Relaxed surfaces of Ca3Hf2O7 (Cmc21)

Miller indices refer to the conventional cell with roughly a = 19.7 Å, b = 5.6 Å, c = 5.7 Å. A slab's termination, or an adsorbate's site, needn't be the most stable one. Unless it was free, the lattice is the bulk crystal's, which may come from another functional.

A (100) slab (12 Ca, 8 Hf and 28 O atoms), relaxed in r2SCAN:
48
Lattice="5.6025 0 0 0 5.7564 0 0 0 32.8651" pbc="T T F"
O 1.932 0.288 7.541
O 3.67 3.166 7.541
Ca 1.555 2.526 7.722
Ca 4.048 5.404 7.722
O 5.267 1.116 9.07
O 0.336 3.994 9.07
Hf 4.225 2.857 9.465
Hf 1.378 5.736 9.465
O 2.471 1.78 9.878
O 3.131 4.658 9.878
Ca 4.147 0.289 11.489
O 4.777 2.657 11.485
Ca 1.456 3.167 11.489
O 0.825 5.535 11.485
O 2.508 1.733 13.056
O 3.094 4.611 13.056
Hf 4.208 2.868 13.487
Hf 1.395 5.746 13.487
O 5.313 1.159 13.895
O 0.29 4.037 13.895
Ca 1.447 2.559 15.298
Ca 4.156 5.438 15.298
O 1.941 0.241 15.459
O 3.662 3.119 15.459
O 4.742 0.241 17.406
O 0.861 3.119 17.406
Ca 4.248 2.559 17.567
Ca 1.354 5.438 17.567
O 2.512 1.159 18.97
O 3.091 4.037 18.97
Hf 1.407 2.868 19.378
Hf 4.196 5.746 19.378
O 5.309 1.733 19.809
O 0.293 4.611 19.809
Ca 1.346 0.289 21.376
O 1.976 2.657 21.38
Ca 4.257 3.167 21.376
O 3.626 5.535 21.38
O 5.272 1.78 22.987
O 0.33 4.658 22.987
Hf 1.423 2.857 23.4
Hf 4.179 5.736 23.4
O 2.466 1.116 23.795
O 3.137 3.994 23.795
Ca 4.356 2.526 25.143
Ca 1.246 5.404 25.143
O 4.734 0.288 25.324
O 0.869 3.166 25.324

A (110) slab (12 Ca, 8 Hf and 28 O atoms), relaxed in r2SCAN:
48
Lattice="5.7564 0 0 0 10.2854 0 0 0 26.5583" pbc="T T F"
O 3.739 7.017 7.879
Ca 2.535 5.178 8.234
O 0.299 5.028 8.259
O 0.389 8.793 8.611
Hf 5.475 6.837 8.739
O 3.769 0.4 9.026
Ca 2.627 8.658 9.078
Hf 5.497 0.017 9.82
O 1.711 6.661 9.949
O 3.159 4.079 10.088
Ca 2.628 1.814 10.365
O 0.275 1.859 10.478
Ca 5.547 4.118 10.454
O 4.705 6.462 10.52
O 1.662 9.762 10.938
Hf 2.886 5.732 11.367
O 4.69 9.461 11.417
Ca 0.39 7.681 11.91
O 1.221 4.902 12.25
O 3.246 1.365 12.501
O 2.715 7.488 12.524
Hf 2.89 9.6 12.582
Ca 5.597 1.026 12.823
O 4.098 4.768 12.781
Ca 2.719 3.157 13.735
O 1.22 9.7 13.777
Hf 0.012 4.868 13.977
O 5.593 6.979 14.034
O 0.368 2.818 14.058
O 4.099 9.565 14.309
Ca 3.268 6.786 14.648
O 1.812 5.007 15.141
Hf 0.007 8.735 15.191
O 4.541 4.706 15.621
O 1.827 8.006 16.039
Ca 2.669 0.064 16.104
O 3.153 2.323 16.081
Ca 5.507 2.368 16.194
O 0.281 0.103 16.47
O 4.589 7.807 16.609
Hf 2.619 4.165 16.739
O 0.891 3.782 17.532
Ca 5.505 5.81 17.48
Hf 2.597 7.63 17.819
O 3.267 5.674 17.948
Ca 5.413 9.289 18.325
O 3.177 9.44 18.3
O 0.861 7.45 18.679

A (010) slab (24 Ca, 16 Hf and 56 O atoms), relaxed in r2SCAN:
96
Lattice="5.7564 0 0 0 19.7933 0 0 0 25.6467" pbc="T T F"
O 3.761 1.958 7.76
O 4.746 8.132 7.774
O 4.746 11.661 7.774
O 3.761 17.835 7.76
O 0.34 0 7.948
O 3.106 5.923 8.242
O 3.106 13.87 8.242
Ca 5.519 6.083 8.298
Ca 5.519 13.71 8.298
Ca 2.62 0 8.358
Hf 5.49 1.854 8.629
Ca 2.612 3.749 8.616
Ca 0.138 9.897 8.56
O 2.444 9.897 8.637
Ca 2.612 16.044 8.616
Hf 5.49 17.94 8.629
O 0.238 3.828 8.727
Hf 3.048 7.874 8.713
Hf 3.048 11.919 8.713
O 0.238 15.965 8.727
O 1.107 7.467 9.662
O 1.107 12.326 9.662
O 1.665 1.638 9.804
O 1.665 18.155 9.804
O 4.695 1.571 10.41
O 4.695 18.223 10.41
O 3.906 7.696 10.481
O 3.906 12.097 10.481
O 3.187 3.959 10.81
O 3.187 15.834 10.81
O 5.59 9.897 10.903
Ca 5.51 3.745 11.268
Ca 5.51 16.048 11.268
Ca 0.359 0 11.397
Hf 2.858 2.01 11.417
Hf 0.061 7.872 11.374
Hf 0.061 11.921 11.374
Hf 2.858 17.784 11.417
Ca 2.608 6.034 11.489
Ca 2.608 13.76 11.489
Ca 3.259 9.897 11.633
O 0.22 5.878 11.896
O 0.22 13.916 11.896
O 2.693 0 12.012
O 1.744 8.293 12.519
O 1.744 11.5 12.519
O 1.224 2.483 12.571
O 1.224 17.311 12.571
O 4.103 2.483 13.076
O 4.622 8.293 13.127
O 4.622 11.5 13.127
O 4.103 17.311 13.076
O 5.571 0 13.634
O 3.098 5.878 13.751
O 3.098 13.916 13.751
Ca 0.381 9.897 14.014
Ca 3.237 0 14.249
Hf 5.736 2.01 14.229
Ca 5.486 6.034 14.157
Ca 5.486 13.76 14.157
Hf 5.736 17.784 14.229
Hf 2.94 7.872 14.272
Hf 2.94 11.921 14.272
Ca 2.632 3.745 14.379
Ca 2.632 16.048 14.379
O 2.712 9.897 14.743
O 0.309 3.959 14.837
O 0.309 15.834 14.837
O 1.817 1.571 15.237
O 1.028 7.696 15.166
O 1.028 12.097 15.166
O 1.817 18.223 15.237
O 4.543 1.638 15.843
O 4.543 18.155 15.843
O 3.985 7.467 15.985
O 3.985 12.326 15.985
O 3.116 3.828 16.92
Hf 0.17 7.874 16.934
Hf 0.17 11.919 16.934
O 3.116 15.965 16.92
Hf 2.611 1.854 17.017
Ca 5.491 3.749 17.031
O 5.322 9.897 17.01
Ca 5.491 16.044 17.031
Hf 2.611 17.94 17.017
Ca 3.017 9.897 17.087
Ca 5.498 0 17.289
Ca 2.641 6.083 17.349
Ca 2.641 13.71 17.349
O 0.228 5.923 17.405
O 0.228 13.87 17.405
O 3.218 0 17.699
O 0.883 1.958 17.887
O 1.867 8.132 17.873
O 1.867 11.661 17.873
O 0.883 17.835 17.887
